Relaxed surfaces of Mg3Ni20B6 (Fm-3m)

Miller indices refer to the conventional cell with roughly a = 10.5 Å. A slab's termination, or an adsorbate's site, needn't be the most stable one. Unless it was free, the lattice is the bulk crystal's, which may come from another functional.

A (111) slab with C added as an adsorbate (12 B, 1 C, 6 Mg and 40 Ni atoms), relaxed in r2SCAN with the first 40 atoms held:
59
Lattice="7.4001 0 0 -3.7 6.4087 0 0 0 25.461" pbc="T T F"
Ni 0 0 6.028
Mg 0 4.272 6.407
B 1.645 0.949 6.699
B 5.756 0.949 6.699
B 3.7 4.51 6.699
Ni 3.7 0.72 6.985
Ni 2.474 2.844 6.985
Ni 4.927 2.844 6.985
Ni 0 1.996 7.323
Ni -1.972 5.411 7.323
Ni 1.972 5.411 7.323
Ni 1.707 0.986 8.698
Ni 5.693 0.986 8.698
Ni 3.7 4.438 8.698
Ni -1.26 3.545 8.951
Ni 1.26 3.545 8.951
Ni 0 5.727 8.951
B 0 1.958 9.373
B -2.004 5.43 9.373
B 2.004 5.43 9.373
Mg 3.7 2.136 9.498
Ni 0 0 10.066
Ni 2.44 0.046 11.009
Ni 4.96 0.046 11.009
Ni 1.26 2.09 11.009
Ni 6.14 2.09 11.009
Mg 0 4.272 11.009
Ni 2.52 4.272 11.009
Ni 4.88 4.272 11.009
Ni 3.7 2.136 11.952
Mg 0 0 12.519
B 3.7 0.178 12.645
B 2.004 3.115 12.645
B 5.396 3.115 12.645
Ni 0 2.817 13.067
Ni -1.26 5 13.067
Ni 1.26 5 13.067
Ni 2.004 1.157 13.337
Ni 5.397 1.157 13.337
Ni 3.7 4.095 13.337
Ni 3.707 0.204 14.728
Ni 2.036 3.071 14.704
Ni 5.371 3.138 14.703
Ni 0.004 1.433 15.045
Ni -2.479 5.704 15.015
Ni 2.465 5.725 15.005
B 5.396 1.255 15.402
B 3.664 4.071 15.369
Mg 0.07 4.265 15.445
B 2.057 1.103 15.479
Ni 3.702 2.131 16.244
Ni 5 0.119 16.916
Ni 1.329 2.199 16.907
Ni 2.335 4.317 16.897
Ni -1.101 2.483 16.975
Ni -1 6.002 17.012
Ni 4.646 4.196 17.096
C -1.022 4.239 17.423
Mg 0.075 0.112 17.514

A (111) slab with C added as an adsorbate (12 B, 1 C, 6 Mg and 40 Ni atoms), relaxed in r2SCAN with the first 40 atoms held:
59
Lattice="7.4001 0 0 -3.7 6.4087 0 0 0 25.461" pbc="T T F"
Ni 0 0 6.028
Mg 0 4.272 6.407
B 1.645 0.949 6.699
B 5.756 0.949 6.699
B 3.7 4.51 6.699
Ni 3.7 0.72 6.985
Ni 2.474 2.844 6.985
Ni 4.927 2.844 6.985
Ni 0 1.996 7.323
Ni -1.972 5.411 7.323
Ni 1.972 5.411 7.323
Ni 1.707 0.986 8.698
Ni 5.693 0.986 8.698
Ni 3.7 4.438 8.698
Ni -1.26 3.545 8.951
Ni 1.26 3.545 8.951
Ni 0 5.727 8.951
B 0 1.958 9.373
B -2.004 5.43 9.373
B 2.004 5.43 9.373
Mg 3.7 2.136 9.498
Ni 0 0 10.066
Ni 2.44 0.046 11.009
Ni 4.96 0.046 11.009
Ni 1.26 2.09 11.009
Ni 6.14 2.09 11.009
Mg 0 4.272 11.009
Ni 2.52 4.272 11.009
Ni 4.88 4.272 11.009
Ni 3.7 2.136 11.952
Mg 0 0 12.519
B 3.7 0.178 12.645
B 2.004 3.115 12.645
B 5.396 3.115 12.645
Ni 0 2.817 13.067
Ni -1.26 5 13.067
Ni 1.26 5 13.067
Ni 2.004 1.157 13.337
Ni 5.397 1.157 13.337
Ni 3.7 4.095 13.337
Ni 3.687 0.153 14.714
Ni 1.957 3.138 14.699
Ni 5.451 3.14 14.7
Ni -0.035 1.381 14.97
Ni 2.474 5.616 15.071
Ni -2.411 5.711 15.061
B 1.991 1.177 15.317
B 5.379 1.12 15.362
B 3.722 4.063 15.387
Mg 0.012 4.33 15.842
Ni 3.744 2.145 16.129
Ni 6.076 2.132 16.915
Ni 1.015 2.189 16.886
Ni -2.395 4.253 16.92
Ni 1.22 6.405 16.938
Ni 2.534 0.292 17.056
Ni 2.565 3.999 17.07
C 2.631 2.148 17.584
Mg 3.685 6.337 17.561

A (111) slab (12 B, 6 Mg and 40 Ni atoms), relaxed in r2SCAN with the first 40 atoms held:
58
Lattice="7.4001 0 0 -3.7 6.4087 0 0 0 25.461" pbc="T T F"
Ni 0 0 6.028
Mg 0 4.272 6.407
B 1.645 0.949 6.699
B 5.756 0.949 6.699
B 3.7 4.51 6.699
Ni 3.7 0.72 6.985
Ni 2.474 2.844 6.985
Ni 4.927 2.844 6.985
Ni 0 1.996 7.323
Ni -1.972 5.411 7.323
Ni 1.972 5.411 7.323
Ni 1.707 0.986 8.698
Ni 5.693 0.986 8.698
Ni 3.7 4.438 8.698
Ni -1.26 3.545 8.951
Ni 1.26 3.545 8.951
Ni 0 5.727 8.951
B 0 1.958 9.373
B -2.004 5.43 9.373
B 2.004 5.43 9.373
Mg 3.7 2.136 9.498
Ni 0 0 10.066
Ni 2.44 0.046 11.009
Ni 4.96 0.046 11.009
Ni 1.26 2.09 11.009
Ni 6.14 2.09 11.009
Mg 0 4.272 11.009
Ni 2.52 4.272 11.009
Ni 4.88 4.272 11.009
Ni 3.7 2.136 11.952
Mg 0 0 12.519
B 3.7 0.178 12.645
B 2.004 3.115 12.645
B 5.396 3.115 12.645
Ni 0 2.817 13.067
Ni -1.26 5 13.067
Ni 1.26 5 13.067
Ni 2.004 1.157 13.337
Ni 5.397 1.157 13.337
Ni 3.7 4.095 13.337
Ni 3.701 0.14 14.707
Ni 1.972 3.133 14.706
Ni 5.428 3.134 14.707
Ni 0.001 1.428 15.021
Ni -2.46 5.691 15.021
Ni 2.463 5.693 15.021
B 2.041 1.175 15.374
B 5.361 1.178 15.374
B 3.699 4.051 15.372
Mg 0.002 4.272 15.809
Ni 3.701 2.135 16.226
Ni 2.509 0.02 16.922
Ni 4.898 0.028 16.921
Ni 1.281 2.152 16.92
Ni 6.126 2.155 16.921
Ni 2.474 4.226 16.919
Ni 4.932 4.225 16.921
Mg -3.697 6.408 17.581

A (111) slab with O added as an adsorbate (12 B, 6 Mg, 40 Ni and 1 O atoms), relaxed in r2SCAN with the first 40 atoms held:
59
Lattice="7.4001 0 0 -3.7 6.4087 0 0 0 25.461" pbc="T T F"
Ni 0 0 6.028
Mg 0 4.272 6.407
B 1.645 0.949 6.699
B 5.756 0.949 6.699
B 3.7 4.51 6.699
Ni 3.7 0.72 6.985
Ni 2.474 2.844 6.985
Ni 4.927 2.844 6.985
Ni 0 1.996 7.323
Ni -1.972 5.411 7.323
Ni 1.972 5.411 7.323
Ni 1.707 0.986 8.698
Ni 5.693 0.986 8.698
Ni 3.7 4.438 8.698
Ni -1.26 3.545 8.951
Ni 1.26 3.545 8.951
Ni 0 5.727 8.951
B 0 1.958 9.373
B -2.004 5.43 9.373
B 2.004 5.43 9.373
Mg 3.7 2.136 9.498
Ni 0 0 10.066
Ni 2.44 0.046 11.009
Ni 4.96 0.046 11.009
Ni 1.26 2.09 11.009
Ni 6.14 2.09 11.009
Mg 0 4.272 11.009
Ni 2.52 4.272 11.009
Ni 4.88 4.272 11.009
Ni 3.7 2.136 11.952
Mg 0 0 12.519
B 3.7 0.178 12.645
B 2.004 3.115 12.645
B 5.396 3.115 12.645
Ni 0 2.817 13.067
Ni -1.26 5 13.067
Ni 1.26 5 13.067
Ni 2.004 1.157 13.337
Ni 5.397 1.157 13.337
Ni 3.7 4.095 13.337
Ni 3.705 0.159 14.715
Ni 1.99 3.129 14.715
Ni 5.418 3.128 14.702
Ni -0.009 1.414 15.017
Ni -2.48 5.694 15.017
Ni 2.457 5.691 14.998
B 2.041 1.179 15.359
B 5.351 1.163 15.393
B 3.682 4.052 15.393
Mg 0.009 4.278 15.752
Ni 3.698 2.135 16.217
Ni 2.469 0.02 16.903
Ni 1.251 2.128 16.903
Ni -1.244 2.181 16.888
Ni -2.433 4.241 16.889
Ni 4.864 0.013 16.988
Ni 2.443 4.206 16.988
Mg 0.067 0.039 17.845
O 2.124 5.499 18.21

A (111) slab with O added as an adsorbate (12 B, 6 Mg, 40 Ni and 1 O atoms), relaxed in r2SCAN with the first 41 atoms held:
59
Lattice="7.4001 0 0 -3.7 6.4087 0 0 0 25.461" pbc="T T F"
Mg 0 0 5.372
Ni 2.504 0.028 6.041
Ni 4.896 0.028 6.041
Ni 1.276 2.155 6.041
Ni 6.124 2.155 6.041
Ni 2.472 4.226 6.041
Ni 4.928 4.226 6.041
Ni 3.7 2.136 6.741
Mg 0 4.272 7.142
B 2.04 1.178 7.589
B 5.36 1.178 7.589
B 3.7 4.053 7.589
Ni 0 1.43 7.94
Ni -2.461 5.693 7.94
Ni 2.461 5.693 7.94
Ni 3.7 0.141 8.255
Ni 1.972 3.134 8.255
Ni 5.428 3.134 8.255
Ni 2.004 1.157 9.624
Ni 5.397 1.157 9.624
Ni 3.7 4.095 9.624
Ni 0 2.817 9.894
Ni -1.26 5 9.894
Ni 1.26 5 9.894
B 3.7 0.178 10.316
B 2.004 3.115 10.316
B 5.396 3.115 10.316
Mg 0 0 10.442
Ni 3.7 2.136 11.009
Ni 2.44 0.046 11.952
Ni 4.96 0.046 11.952
Ni 1.26 2.09 11.952
Ni 6.14 2.09 11.952
Mg 0 4.272 11.952
Ni 2.52 4.272 11.952
Ni 4.88 4.272 11.952
Ni 0 0 12.895
Mg 3.7 2.136 13.463
B 0 1.958 13.588
B -2.004 5.43 13.588
B 2.004 5.43 13.588
Ni 1.257 3.528 14.041
Ni -0.016 5.734 14.041
Ni -1.272 3.538 14.054
Ni 5.694 0.979 14.231
Ni 3.695 4.442 14.231
Ni 1.714 0.99 14.325
Ni -0.019 1.922 15.645
Ni -2.045 5.431 15.645
Ni 1.977 5.414 15.628
Ni 3.73 0.743 15.923
Ni 2.508 2.859 15.923
Ni 4.937 2.851 15.99
B 5.717 0.93 16.226
B 3.663 4.486 16.226
Mg -0.024 4.258 16.484
B 1.83 1.057 16.634
Ni 3.598 6.35 17.051
O 1.341 0.774 17.831
